Relaxed structures from a DFT study of F at the coincidence interface of Ir(111) with Al-terminated α-Al2O3(0001)

They can include metastable forms and reference structures, such as a clean host or a free molecule. Learned potentials proposed many of the starting structures, and made any amorphous part.

A periodic cell (Al32FIr71O48), relaxed in r2SCAN with the first 28 atoms held:
152
Lattice="8.1561 4.7089 0 -8.1561 4.7089 0 0 0 22.6307" pbc="T T T"
O 1.307 0.859 19.34
O 2.683 3.057 19.34
O -2.771 3.213 19.34
O 0.092 3.15 19.34
O 5.385 3.213 19.34
O -1.395 5.411 19.34
O 6.761 5.411 19.34
O -3.987 5.504 19.34
O 4.17 5.504 19.34
O 1.307 5.568 19.34
O 2.683 7.766 19.34
O 0.092 7.859 19.34
Al -1.358 2.355 19.855
Al -5.436 4.71 19.855
Al 2.72 4.71 19.855
Al -1.358 7.064 19.855
Ir 1.306 0.819 21.893
Ir 2.718 3.076 21.893
Ir -2.772 3.174 21.893
Ir 0.058 3.17 21.893
Ir 5.384 3.174 21.893
Ir -1.36 5.43 21.893
Ir 6.796 5.43 21.893
Ir -4.02 5.525 21.893
Ir 1.306 5.528 21.893
Ir 4.136 5.525 21.893
Ir 2.718 7.785 21.893
Ir 0.058 7.879 21.893
Ir -1.343 2.353 1.438
Ir -5.421 4.708 1.437
Ir 2.734 4.71 1.44
Ir -1.341 7.062 1.438
Ir -4.062 2.352 1.474
Ir 1.376 2.352 1.474
Ir -8.145 4.705 1.476
Ir -2.696 4.704 1.48
Ir 0.017 4.706 1.473
Ir 5.456 4.708 1.474
Ir -4.064 7.059 1.469
Ir 1.376 7.06 1.475
Ir -6.768 3.926 3.647
Ir 4.102 3.916 3.647
Ir -2.695 1.569 3.655
Ir 0.027 1.566 3.657
Ir -4.055 3.925 3.655
Ir -1.325 3.918 3.67
Ir 1.388 3.92 3.655
Ir -5.412 6.277 3.66
Ir -2.694 6.278 3.651
Ir 0.024 6.274 3.658
Ir 2.746 6.28 3.669
Ir -1.341 8.627 3.669
Ir -1.321 0.79 5.9
Ir -5.402 3.124 5.879
Ir -2.687 3.135 5.9
Ir 0.036 3.137 5.896
Ir 2.755 3.135 5.904
Ir -6.765 5.494 5.897
Ir -4.048 5.495 5.891
Ir -1.32 5.496 5.892
Ir 1.39 5.482 5.904
Ir 4.114 5.478 5.895
Ir 0.043 7.849 5.898
Ir -2.675 7.852 5.883
Ir -4.047 2.343 8.1
Ir 1.44 2.33 8.136
Ir -1.314 2.361 8.082
Ir -8.1 4.723 8.134
Ir -5.407 4.732 8.077
Ir -2.692 4.731 8.069
Ir 0.035 4.69 8.123
Ir 2.756 4.68 8.119
Ir 5.48 4.7 8.088
Ir -4.049 7.062 8.121
Ir -1.323 7.067 8.076
Ir 1.406 7.063 8.069
Ir -4.058 3.833 10.192
Ir -2.627 1.575 10.306
Ir 0.041 1.611 10.278
Ir -1.353 3.905 10.283
Ir 1.445 3.887 10.297
Ir 4.133 4.013 10.301
Ir -2.549 6.311 10.251
Ir 0.055 6.321 10.295
Ir 2.718 6.254 10.291
Ir -1.342 8.623 10.303
Ir 1.413 8.598 10.254
F -4.645 5.848 10.942
Al 0.02 0.021 12.347
Al 3.928 2.268 12.286
Al -0.031 4.713 12.346
Al -4.1 2.421 12.362
O 4.084 3.976 12.738
O 0.015 1.677 12.831
O 1.403 3.858 12.788
O 6.705 3.931 12.811
O -2.716 6.231 12.792
O 5.468 6.218 12.807
O 2.616 6.276 12.819
O 0.015 6.376 12.824
O 1.421 8.57 12.848
O -1.48 3.928 12.854
O -4.064 4.029 12.947
O 2.575 1.605 13.062
Al -1.386 2.361 13.743
Al 2.709 4.706 13.71
Al -1.403 7.071 13.713
Al -5.466 4.729 13.813
Al -2.753 4.725 14.029
Al 5.419 4.707 13.967
Al 1.34 7.07 14.008
Al 1.333 2.36 14.071
O -1.384 0.894 14.974
O -2.629 3.087 15.007
O -0.11 3.092 14.995
O -5.477 3.242 15.023
O 2.694 3.29 15.018
O 1.434 5.448 14.968
O 3.978 5.44 14.95
O -1.387 5.614 14.98
O -2.651 7.808 14.963
O -0.121 7.791 14.982
O -6.739 5.437 15.059
O -4.176 5.427 15.064
Al 4.06 2.366 15.847
Al -0.016 4.723 15.846
Al 4.062 7.062 15.843
Al 8.123 4.703 15.857
Al -1.376 2.359 16.333
Al 2.706 4.709 16.321
Al -1.372 7.066 16.318
Al -5.454 4.711 16.364
O -0.015 1.466 17.197
O 2.798 1.639 17.204
O -4.081 3.811 17.203
O 4.08 3.822 17.185
O -1.278 3.991 17.187
O 1.25 3.979 17.187
O 6.876 3.984 17.182
O -0.003 6.173 17.18
O -2.818 6.338 17.192
O 2.804 6.332 17.182
O 5.329 6.323 17.185
O 1.248 8.676 17.208
Al 1.353 2.358 18.172
Al -2.723 4.713 18.17
Al 5.433 4.709 18.169
Al 1.356 7.062 18.17
Al -0.001 0.001 18.437
Al -4.079 2.354 18.433
Al 4.077 2.357 18.433
Al -0.002 4.71 18.431

A periodic cell (Al32FIr72O48), relaxed in r2SCAN with the first 28 atoms held:
153
Lattice="8.1561 4.7089 0 -8.1561 4.7089 0 0 0 22.6307" pbc="T T T"
O 1.307 0.859 19.34
O 2.683 3.057 19.34
O -2.771 3.213 19.34
O 0.092 3.15 19.34
O 5.385 3.213 19.34
O -1.395 5.411 19.34
O 6.761 5.411 19.34
O -3.987 5.504 19.34
O 4.17 5.504 19.34
O 1.307 5.568 19.34
O 2.683 7.766 19.34
O 0.092 7.859 19.34
Al -1.358 2.355 19.855
Al -5.436 4.71 19.855
Al 2.72 4.71 19.855
Al -1.358 7.064 19.855
Ir 1.306 0.819 21.893
Ir 2.718 3.076 21.893
Ir -2.772 3.174 21.893
Ir 0.058 3.17 21.893
Ir 5.384 3.174 21.893
Ir -1.36 5.43 21.893
Ir 6.796 5.43 21.893
Ir -4.02 5.525 21.893
Ir 1.306 5.528 21.893
Ir 4.136 5.525 21.893
Ir 2.718 7.785 21.893
Ir 0.058 7.879 21.893
Ir -1.358 2.345 1.425
Ir -5.437 4.701 1.425
Ir 2.718 4.701 1.424
Ir -1.356 7.057 1.426
Ir 1.355 2.348 1.464
Ir -2.72 4.701 1.463
Ir 0.002 4.701 1.459
Ir 5.438 4.701 1.462
Ir -4.078 7.055 1.459
Ir 1.358 7.053 1.463
Ir 4.078 7.053 1.46
Ir -0.001 9.41 1.459
Ir -0.001 1.557 3.639
Ir -4.079 3.912 3.634
Ir -1.365 3.915 3.626
Ir 1.36 3.913 3.637
Ir 4.077 3.904 3.628
Ir -5.436 6.266 3.632
Ir -2.717 6.268 3.632
Ir 0 6.265 3.639
Ir 2.723 6.264 3.635
Ir 5.436 6.267 3.635
Ir -1.357 8.62 3.637
Ir 1.367 8.626 3.625
Ir -2.717 3.113 5.86
Ir -0.01 3.134 5.853
Ir 2.712 3.131 5.863
Ir -6.809 5.485 5.853
Ir -4.076 5.483 5.851
Ir -1.345 5.485 5.853
Ir 1.361 5.476 5.874
Ir 4.079 5.464 5.851
Ir 6.797 5.478 5.873
Ir -2.711 7.84 5.862
Ir 0.009 7.84 5.858
Ir 2.719 7.823 5.857
Ir -1.356 2.339 8.046
Ir 1.355 2.339 8.044
Ir -5.437 4.694 8.001
Ir -2.716 4.695 8.008
Ir -1.35 7.047 8.045
Ir 1.363 7.047 8.043
Ir 0.001 4.686 8.088
Ir 2.727 4.692 8.067
Ir 5.434 4.691 8.062
Ir 4.082 7.021 8.069
Ir -4.075 7.053 8.05
Ir 0.003 9.396 8.087
Ir 2.586 1.589 10.12
Ir -4.076 3.759 10.119
Ir -2.586 6.295 10.134
Ir 1.394 8.595 10.242
Ir -0.02 1.583 10.261
Ir -1.398 3.889 10.252
Ir 1.386 3.884 10.285
Ir 4.083 3.912 10.317
Ir 2.668 6.222 10.276
Ir 5.489 6.217 10.273
Ir 0.024 6.287 10.255
Ir -1.386 8.596 10.28
F -4.145 5.414 11.469
Al -4.068 2.425 12.36
Al -8.124 4.718 12.365
Al -0.024 4.729 12.366
Al -4.081 7.002 12.458
O 1.404 3.868 12.829
O 6.724 3.92 12.839
O 4.116 4 12.798
O 5.495 6.211 12.814
O 2.638 6.275 12.802
O 0.034 1.664 12.855
O -1.466 3.929 12.867
O 0.047 6.378 12.871
O 1.447 8.58 12.874
O 2.611 1.612 13.04
O -2.651 6.231 13.016
O -4.026 3.923 13.15
Al 2.722 4.721 13.726
Al -1.366 2.365 13.754
Al -1.337 7.085 13.794
Al -5.44 4.727 13.852
Al 5.446 4.72 14.001
Al 1.374 7.077 14.026
Al 1.35 2.371 14.067
Al -2.715 4.726 14.117
O -1.362 0.898 14.993
O -0.084 3.095 15.01
O 2.72 3.291 15.025
O 1.466 5.455 14.992
O 3.994 5.457 14.969
O -2.615 7.839 15.033
O -0.085 7.801 15.015
O -2.582 3.084 15.065
O -5.489 3.246 15.082
O -4.172 5.443 15.116
O -6.718 5.455 15.065
O -1.344 5.615 15.06
Al -0.011 0.006 15.868
Al -4.079 2.366 15.854
Al 4.081 2.381 15.874
Al 0.019 4.718 15.868
Al -1.362 2.363 16.347
Al 2.724 4.719 16.328
Al -5.442 4.72 16.386
Al -1.355 7.067 16.358
O -0.003 1.47 17.207
O 2.803 1.646 17.224
O -4.07 3.815 17.22
O 4.084 3.827 17.202
O -1.261 3.988 17.212
O 1.266 3.983 17.196
O 6.891 3.99 17.204
O 0.017 6.179 17.208
O -2.809 6.342 17.219
O 2.815 6.334 17.201
O 5.341 6.323 17.202
O 1.257 8.688 17.226
Al 1.357 2.361 18.173
Al -2.716 4.712 18.174
Al 5.438 4.712 18.17
Al 1.364 7.066 18.173
Al 0.001 0.002 18.441
Al -4.075 2.353 18.435
Al 4.078 2.357 18.442
Al 0.002 4.712 18.438

A periodic cell (Al32FIr72O48), relaxed in r2SCAN with the first 28 atoms held:
153
Lattice="8.1561 4.7089 0 -8.1561 4.7089 0 0 0 22.6307" pbc="T T T"
O 1.307 0.859 19.34
O 2.683 3.057 19.34
O -2.771 3.213 19.34
O 0.092 3.15 19.34
O 5.385 3.213 19.34
O -1.395 5.411 19.34
O 6.761 5.411 19.34
O -3.987 5.504 19.34
O 4.17 5.504 19.34
O 1.307 5.568 19.34
O 2.683 7.766 19.34
O 0.092 7.859 19.34
Al -1.358 2.355 19.855
Al -5.436 4.71 19.855
Al 2.72 4.71 19.855
Al -1.358 7.064 19.855
Ir 1.306 0.819 21.893
Ir 2.718 3.076 21.893
Ir -2.772 3.174 21.893
Ir 0.058 3.17 21.893
Ir 5.384 3.174 21.893
Ir -1.36 5.43 21.893
Ir 6.796 5.43 21.893
Ir -4.02 5.525 21.893
Ir 1.306 5.528 21.893
Ir 4.136 5.525 21.893
Ir 2.718 7.785 21.893
Ir 0.058 7.879 21.893
Ir -1.359 2.355 1.427
Ir -5.438 4.71 1.422
Ir 2.72 4.71 1.422
Ir -1.359 7.063 1.422
Ir 0 0.001 1.462
Ir -4.076 2.356 1.462
Ir 1.36 2.356 1.466
Ir 4.079 2.355 1.459
Ir -2.719 4.71 1.466
Ir 0.001 4.708 1.462
Ir 5.439 4.71 1.466
Ir 1.36 7.064 1.462
Ir -2.718 1.572 3.637
Ir 0.001 1.571 3.638
Ir 2.72 1.572 3.634
Ir -6.799 3.927 3.632
Ir -4.079 3.926 3.638
Ir -1.357 3.926 3.637
Ir 1.361 3.928 3.637
Ir 4.081 3.926 3.634
Ir -2.717 6.279 3.634
Ir 0.002 6.277 3.633
Ir 2.723 6.282 3.633
Ir -1.356 8.633 3.637
Ir -2.73 3.149 5.855
Ir 0.016 3.15 5.854
Ir 2.73 3.141 5.863
Ir -6.789 5.493 5.87
Ir -4.079 5.504 5.864
Ir -1.356 5.502 5.87
Ir 1.365 5.502 5.866
Ir 4.075 5.494 5.87
Ir 6.799 5.481 5.854
Ir -2.721 7.844 5.864
Ir 0.006 7.845 5.864
Ir 2.714 7.849 5.864
Ir -1.356 2.357 7.97
Ir 1.374 2.355 8.039
Ir -2.719 4.723 8.037
Ir 5.433 4.703 8.039
Ir 4.081 2.357 8.1
Ir -5.424 4.704 8.058
Ir 0.01 4.729 8.069
Ir 2.711 4.707 8.057
Ir -1.355 7.079 8.06
Ir 1.362 7.066 8.069
Ir 4.062 7.064 8.07
Ir 0.015 9.405 8.069
Ir 0.046 1.555 10.127
Ir -1.364 3.972 10.129
Ir 5.399 6.258 10.128
Ir 2.69 1.561 10.273
Ir 1.393 3.892 10.276
Ir 6.751 3.915 10.278
Ir -4.061 3.973 10.279
Ir 4.085 3.958 10.274
Ir -2.693 6.26 10.276
Ir 0.008 6.341 10.29
Ir 2.666 6.255 10.285
Ir 1.411 8.599 10.288
F -1.348 2.325 11.544
Al 0.02 0.051 12.365
Al 4.079 2.356 12.365
Al -0.048 4.697 12.365
Al 4.113 7.026 12.365
O 1.393 3.834 12.822
O 6.705 3.944 12.815
O -4.016 3.998 12.817
O -2.659 6.21 12.848
O 2.618 6.252 12.799
O 0.029 6.38 12.795
O 1.435 8.558 12.798
O 2.631 1.555 12.853
O 4.111 4.01 12.852
O 0.073 1.572 13.121
O -1.4 3.976 13.102
O 5.406 6.219 13.116
Al -5.417 4.698 13.739
Al 2.701 4.7 13.739
Al -1.356 7.087 13.735
Al -1.357 2.354 13.868
Al 1.362 7.064 13.985
Al 1.361 2.34 14.089
Al -2.703 4.716 14.083
Al 5.426 4.718 14.087
O -5.428 3.23 14.969
O 2.711 3.243 15.003
O -6.651 5.417 15.05
O -4.159 5.434 15.001
O 1.435 5.444 14.97
O 3.942 5.409 15.049
O -1.361 5.655 15.043
O -2.623 7.806 15
O -0.08 7.81 14.967
O -1.389 0.88 15.113
O -2.619 3.119 15.111
O -0.067 3.068 15.111
Al -8.143 4.71 15.863
Al -0.004 4.72 15.863
Al -4.076 7.063 15.86
Al 4.075 7.054 15.862
Al -5.436 4.707 16.341
Al 2.719 4.711 16.341
Al -1.355 7.065 16.339
Al -1.358 2.356 16.394
O 0.016 1.456 17.228
O 2.815 1.631 17.199
O -4.085 3.819 17.209
O 4.085 3.812 17.199
O -1.266 3.995 17.228
O 1.274 3.986 17.209
O 0.014 6.177 17.197
O -2.817 6.331 17.198
O 2.802 6.342 17.198
O 5.332 6.324 17.228
O -1.262 8.678 17.209
O 1.266 8.673 17.198
Al 1.364 2.357 18.173
Al -2.721 4.711 18.173
Al 5.439 4.706 18.172
Al 1.361 7.064 18.17
Al -4.079 2.355 18.439
Al 4.079 2.355 18.435
Al -8.153 4.708 18.438
Al 0.002 4.712 18.439

A periodic cell (Al32FIr72O48), relaxed in r2SCAN with the first 28 atoms held:
153
Lattice="8.1561 4.7089 0 -8.1561 4.7089 0 0 0 22.6307" pbc="T T T"
O 1.307 0.859 19.34
O 2.683 3.057 19.34
O -2.771 3.213 19.34
O 0.092 3.15 19.34
O 5.385 3.213 19.34
O -1.395 5.411 19.34
O 6.761 5.411 19.34
O -3.987 5.504 19.34
O 4.17 5.504 19.34
O 1.307 5.568 19.34
O 2.683 7.766 19.34
O 0.092 7.859 19.34
Al -1.358 2.355 19.855
Al -5.436 4.71 19.855
Al 2.72 4.71 19.855
Al -1.358 7.064 19.855
Ir 1.306 0.819 21.893
Ir 2.718 3.076 21.893
Ir -2.772 3.174 21.893
Ir 0.058 3.17 21.893
Ir 5.384 3.174 21.893
Ir -1.36 5.43 21.893
Ir 6.796 5.43 21.893
Ir -4.02 5.525 21.893
Ir 1.306 5.528 21.893
Ir 4.136 5.525 21.893
Ir 2.718 7.785 21.893
Ir 0.058 7.879 21.893
Ir -1.358 2.353 1.426
Ir -5.439 4.708 1.425
Ir 2.719 4.709 1.422
Ir -1.359 7.064 1.425
Ir 0 0 1.459
Ir -4.077 2.354 1.459
Ir 1.359 2.354 1.464
Ir 4.078 2.354 1.458
Ir -2.719 4.709 1.46
Ir 0.001 4.71 1.459
Ir 5.439 4.709 1.464
Ir 1.359 7.065 1.464
Ir -2.714 1.569 3.633
Ir 0.001 1.571 3.636
Ir -6.795 3.925 3.635
Ir -4.08 3.928 3.627
Ir -1.359 3.92 3.627
Ir 1.363 3.922 3.627
Ir 4.08 3.929 3.628
Ir -5.439 6.276 3.633
Ir -2.713 6.28 3.627
Ir 0 6.284 3.634
Ir 2.717 6.278 3.628
Ir -1.358 8.632 3.635
Ir -1.359 0.787 5.86
Ir 1.363 0.787 5.86
Ir -5.433 3.139 5.86
Ir -2.716 3.143 5.852
Ir 0.002 3.144 5.861
Ir 2.72 3.143 5.852
Ir 5.437 3.14 5.86
Ir -4.074 5.494 5.851
Ir -1.359 5.494 5.851
Ir 1.364 5.495 5.853
Ir 4.078 5.494 5.853
Ir 0.002 7.848 5.86
Ir -1.358 2.368 8.029
Ir 1.364 2.367 8.028
Ir -5.424 4.706 8.029
Ir -2.716 4.71 8.027
Ir 2.721 4.711 8.032
Ir 5.431 4.705 8.028
Ir -1.367 7.059 8.029
Ir 1.372 7.058 8.028
Ir 0.003 0.001 8.085
Ir -4.063 2.349 8.062
Ir 4.068 2.349 8.06
Ir 0.003 4.725 8.062
Ir 0.003 1.77 10.177
Ir -6.623 3.826 10.176
Ir 6.626 3.826 10.178
Ir -1.435 3.913 10.238
Ir 1.437 3.911 10.241
Ir -4.048 3.997 10.237
Ir 4.057 3.998 10.239
Ir -2.668 6.221 10.236
Ir 2.669 6.221 10.241
Ir -2.645 1.529 10.253
Ir 2.647 1.53 10.252
Ir 0.005 6.362 10.253
F -8.155 4.708 11.429
Al 4.069 2.352 12.32
Al 0.003 4.72 12.321
Al 4.086 7.057 12.321
O 2.628 1.555 12.862
O -1.44 3.947 12.882
O 1.407 3.875 12.873
O -4.017 3.984 12.882
O 4.099 3.99 12.874
O -2.697 6.197 12.882
O 5.498 6.207 12.861
O 2.653 6.263 12.874
O 0.033 6.367 12.861
O 0.049 1.714 12.972
O 6.648 3.893 12.972
O 1.462 8.52 12.973
Al 0.001 0 13.232
Al -1.372 2.397 13.768
Al -5.394 4.7 13.768
Al 2.719 4.709 13.76
Al -1.388 7.031 13.768
Al 1.357 2.399 14.037
Al -2.718 4.709 14.026
Al 5.402 4.684 14.037
Al 1.4 7.045 14.037
O -1.324 0.855 14.988
O -2.608 3.084 15.026
O 2.704 3.25 15.025
O -6.752 5.43 14.989
O -4.18 5.427 15.027
O 3.991 5.425 15.025
O 1.464 5.453 15.025
O -1.365 5.617 15.026
O -0.077 7.843 14.988
O -0.097 3.103 15.063
O -5.419 3.243 15.063
O -2.637 7.782 15.063
Al 4.061 2.347 15.872
Al 0.003 4.729 15.872
Al 4.095 7.052 15.872
Al 0.001 0.001 15.971
Al -1.342 2.382 16.352
Al -5.421 4.682 16.352
Al 2.72 4.71 16.351
Al -1.39 7.064 16.352
O 0.002 1.461 17.215
O 2.799 1.62 17.192
O -4.059 3.811 17.214
O 4.078 3.813 17.21
O -6.891 3.978 17.215
O -1.269 3.998 17.214
O 1.264 3.981 17.21
O 6.892 3.98 17.215
O 0.004 6.186 17.192
O -2.825 6.32 17.214
O 2.817 6.334 17.21
O 5.356 6.323 17.192
Al 1.362 2.359 18.181
Al -2.718 4.71 18.186
Al 5.434 4.709 18.18
Al 1.363 7.061 18.181
Al -4.075 2.355 18.444
Al 4.078 2.353 18.444
Al 0 4.711 18.443
Al 0.001 0.001 18.478

A periodic cell (Al32Ir72O48), relaxed in r2SCAN with the first 28 atoms held:
152
Lattice="8.1561 4.7089 0 -8.1561 4.7089 0 0 0 22.6307" pbc="T T T"
O 1.307 0.859 19.34
O 2.683 3.057 19.34
O -2.771 3.213 19.34
O 0.092 3.15 19.34
O 5.385 3.213 19.34
O -1.395 5.411 19.34
O 6.761 5.411 19.34
O -3.987 5.504 19.34
O 4.17 5.504 19.34
O 1.307 5.568 19.34
O 2.683 7.766 19.34
O 0.092 7.859 19.34
Al -1.358 2.355 19.855
Al -5.436 4.71 19.855
Al 2.72 4.71 19.855
Al -1.358 7.064 19.855
Ir 1.306 0.819 21.893
Ir 2.718 3.076 21.893
Ir -2.772 3.174 21.893
Ir 0.058 3.17 21.893
Ir 5.384 3.174 21.893
Ir -1.36 5.43 21.893
Ir 6.796 5.43 21.893
Ir -4.02 5.525 21.893
Ir 1.306 5.528 21.893
Ir 4.136 5.525 21.893
Ir 2.718 7.785 21.893
Ir 0.058 7.879 21.893
Ir -1.359 2.355 1.441
Ir -5.437 4.708 1.441
Ir 2.719 4.709 1.442
Ir -1.36 7.063 1.441
Ir 0.001 0 1.476
Ir -4.076 2.354 1.479
Ir 1.359 2.356 1.482
Ir 4.078 2.354 1.479
Ir -2.719 4.709 1.483
Ir 0.001 4.71 1.479
Ir 5.437 4.708 1.482
Ir 1.361 7.064 1.482
Ir -2.714 1.569 3.663
Ir 0 1.569 3.663
Ir -6.797 3.926 3.662
Ir -4.078 3.924 3.664
Ir -1.357 3.923 3.663
Ir 1.36 3.925 3.663
Ir 4.079 3.925 3.664
Ir -5.439 6.276 3.664
Ir -2.718 6.28 3.663
Ir 0 6.283 3.664
Ir 2.721 6.279 3.663
Ir -1.356 8.633 3.663
Ir -1.354 0.783 5.908
Ir 1.357 0.783 5.91
Ir -5.437 3.14 5.905
Ir -2.715 3.138 5.903
Ir 0.001 3.139 5.906
Ir 2.719 3.138 5.904
Ir 5.44 3.141 5.906
Ir -4.08 5.495 5.903
Ir -1.356 5.497 5.902
Ir 1.36 5.498 5.904
Ir 4.082 5.495 5.904
Ir 0.001 7.854 5.909
Ir -1.347 2.349 8.101
Ir 1.35 2.349 8.1
Ir -4.073 2.355 8.115
Ir 4.079 2.355 8.115
Ir -5.446 4.705 8.1
Ir -2.716 4.71 8.068
Ir 0.002 4.713 8.115
Ir 2.721 4.71 8.076
Ir 5.451 4.704 8.1
Ir -1.357 7.077 8.101
Ir 1.362 7.078 8.1
Ir 0.003 0.002 8.17
Ir -2.661 1.538 10.294
Ir 2.663 1.539 10.292
Ir -1.411 3.897 10.273
Ir 1.412 3.894 10.278
Ir -4.073 3.984 10.273
Ir 4.081 3.985 10.278
Ir -2.667 6.248 10.274
Ir 2.667 6.25 10.277
Ir 0.003 6.344 10.294
Ir 0.005 1.597 10.37
Ir -6.773 3.91 10.369
Ir 6.772 3.913 10.368
Al -4.074 2.359 12.285
Al -0.004 4.71 12.285
Al -4.076 7.059 12.284
O 0.022 1.655 12.758
O 6.713 3.901 12.758
O 1.423 8.573 12.758
O 2.64 1.574 12.858
O 1.403 3.874 12.86
O -4.013 3.984 12.884
O -1.441 3.95 12.883
O 4.101 3.987 12.86
O -2.699 6.194 12.883
O 5.475 6.208 12.857
O 0.044 6.347 12.857
O 2.654 6.267 12.861
Al 0.001 0 13.37
Al -1.368 2.384 13.703
Al -5.407 4.703 13.704
Al -1.379 7.041 13.704
Al 2.72 4.71 13.751
Al 1.363 2.401 13.956
Al -2.718 4.71 14.022
Al 5.398 4.689 13.956
Al 1.399 7.039 13.956
O -1.272 0.797 14.844
O -6.829 5.413 14.844
O -0.053 7.918 14.844
O -2.597 3.065 15.015
O -0.097 3.071 14.997
O 2.696 3.247 15.003
O -5.447 3.259 14.997
O -4.202 5.427 15.015
O 3.998 5.42 15.003
O 1.466 5.462 15.003
O -1.354 5.636 15.015
O -2.609 7.799 14.997
Al 4.06 2.361 15.846
Al 0.015 4.723 15.846
Al 4.084 7.045 15.846
Al 0.001 0.001 15.973
Al -1.351 2.409 16.343
Al -5.393 4.676 16.343
Al 2.72 4.71 16.339
Al -1.409 7.043 16.343
O -0.006 1.46 17.176
O 2.783 1.616 17.166
O -4.05 3.799 17.191
O 4.083 3.808 17.187
O -6.887 3.986 17.176
O -1.263 4.01 17.191
O 1.257 3.98 17.187
O 0.009 6.202 17.166
O -2.84 6.319 17.191
O 2.819 6.341 17.187
O 5.367 6.311 17.166
O -1.26 8.683 17.176
Al 1.361 2.36 18.188
Al -2.718 4.71 18.201
Al 5.434 4.708 18.187
Al 1.364 7.061 18.188
Al -4.074 2.352 18.444
Al 4.075 2.354 18.444
Al 0.002 4.714 18.444
Al 0.001 0.001 18.486

A periodic cell (Al32FIr71O48), relaxed in r2SCAN with the first 28 atoms held:
152
Lattice="8.1561 4.7089 0 -8.1561 4.7089 0 0 0 22.6307" pbc="T T T"
O 1.307 0.859 19.34
O 2.683 3.057 19.34
O -2.771 3.213 19.34
O 0.092 3.15 19.34
O 5.385 3.213 19.34
O -1.395 5.411 19.34
O 6.761 5.411 19.34
O -3.987 5.504 19.34
O 4.17 5.504 19.34
O 1.307 5.568 19.34
O 2.683 7.766 19.34
O 0.092 7.859 19.34
Al -1.358 2.355 19.855
Al -5.436 4.71 19.855
Al 2.72 4.71 19.855
Al -1.358 7.064 19.855
Ir 1.306 0.819 21.893
Ir 2.718 3.076 21.893
Ir -2.772 3.174 21.893
Ir 0.058 3.17 21.893
Ir 5.384 3.174 21.893
Ir -1.36 5.43 21.893
Ir 6.796 5.43 21.893
Ir -4.02 5.525 21.893
Ir 1.306 5.528 21.893
Ir 4.136 5.525 21.893
Ir 2.718 7.785 21.893
Ir 0.058 7.879 21.893
Ir -1.363 2.354 1.435
Ir -5.435 4.706 1.435
Ir 2.72 4.712 1.435
Ir -1.359 7.064 1.44
Ir -4.077 2.354 1.474
Ir 1.36 2.355 1.478
Ir 4.082 2.356 1.472
Ir -2.712 4.706 1.492
Ir -0.001 4.711 1.471
Ir 5.431 4.706 1.492
Ir 1.36 7.072 1.492
Ir 0 9.415 1.471
Ir -2.715 1.573 3.658
Ir 0.001 1.572 3.66
Ir 2.72 1.569 3.66
Ir -6.796 3.944 3.682
Ir -4.081 3.926 3.659
Ir -1.342 3.915 3.682
Ir 1.361 3.925 3.659
Ir 4.062 3.916 3.682
Ir -2.72 6.283 3.657
Ir -0.001 6.276 3.657
Ir 2.722 6.276 3.659
Ir -1.353 8.634 3.657
Ir -1.337 0.795 5.919
Ir -2.732 3.139 5.903
Ir -0.058 3.173 5.876
Ir 2.78 3.174 5.878
Ir -6.796 5.427 5.877
Ir -4.095 5.508 5.921
Ir -1.363 5.509 5.902
Ir 1.359 5.473 5.921
Ir 4.086 5.508 5.902
Ir -2.702 7.848 5.903
Ir -0.009 7.837 5.903
Ir 2.729 7.837 5.902
F 1.367 2.36 7.493
Ir -4.074 2.357 8.125
Ir -1.371 2.364 8.095
Ir 4.09 2.369 8.131
Ir -5.436 4.695 8.095
Ir -2.721 4.716 8.096
Ir -0.011 4.711 8.131
Ir 2.736 4.72 8.095
Ir 5.447 4.713 8.097
Ir -1.356 7.065 8.098
Ir 1.362 7.058 8.096
Ir 0.01 9.408 8.13
Ir 0.046 1.61 10.186
Ir 2.663 1.59 10.185
Ir 1.374 3.867 10.186
Ir -2.659 1.535 10.301
Ir -6.744 3.932 10.289
Ir -1.376 3.878 10.287
Ir 6.727 3.893 10.31
Ir -4.072 3.993 10.299
Ir 4.049 3.966 10.292
Ir -2.653 6.234 10.311
Ir 2.659 6.248 10.298
Ir 0.009 6.359 10.312
Al 0.013 0.064 12.317
Al 4.018 2.334 12.316
Al -4.077 2.356 12.331
Al 0.049 4.668 12.317
O -1.439 3.919 12.828
O 6.72 3.922 12.789
O -4.048 4.017 12.821
O 4.114 3.998 12.825
O -2.676 6.214 12.789
O 5.503 6.209 12.821
O 0.037 6.349 12.788
O 2.626 6.26 12.823
O 1.406 8.568 12.827
O 2.613 1.568 12.922
O 0.052 1.664 12.921
O 1.416 3.834 12.922
Al -1.358 7.064 13.704
Al -1.355 2.363 13.756
Al -5.444 4.709 13.757
Al 2.725 4.704 13.756
Al -2.717 4.713 13.991
Al 5.442 4.708 13.991
Al 1.358 7.063 13.991
Al 1.361 2.356 14.06
O -1.377 0.888 14.996
O -2.626 3.094 14.979
O -0.102 3.083 15.031
O -5.442 3.242 14.979
O 2.722 3.259 15.03
O -6.694 5.434 15.031
O -4.156 5.427 14.997
O 3.994 5.438 14.979
O 1.459 5.46 14.997
O -1.362 5.608 14.965
O -2.618 7.796 14.965
O -0.095 7.789 14.965
Al -4.077 2.355 15.841
Al 0.001 4.719 15.846
Al 8.149 4.705 15.846
Al -4.068 7.06 15.846
Al -1.356 2.359 16.338
Al -5.441 4.71 16.338
Al 2.722 4.706 16.338
Al -1.358 7.064 16.312
O 0.004 1.459 17.195
O 2.815 1.629 17.195
O -4.073 3.815 17.187
O 4.094 3.819 17.191
O -1.274 3.991 17.191
O 1.262 3.978 17.195
O 6.889 3.98 17.18
O 0.003 6.173 17.18
O -2.811 6.331 17.18
O 2.813 6.338 17.186
O 5.341 6.331 17.186
O 1.261 8.674 17.19
Al 1.36 2.355 18.172
Al -2.719 4.711 18.169
Al 5.441 4.71 18.169
Al 1.36 7.062 18.169
Al -4.077 2.355 18.432
Al 4.08 2.357 18.433
Al -8.154 4.709 18.433
Al 0 4.709 18.433
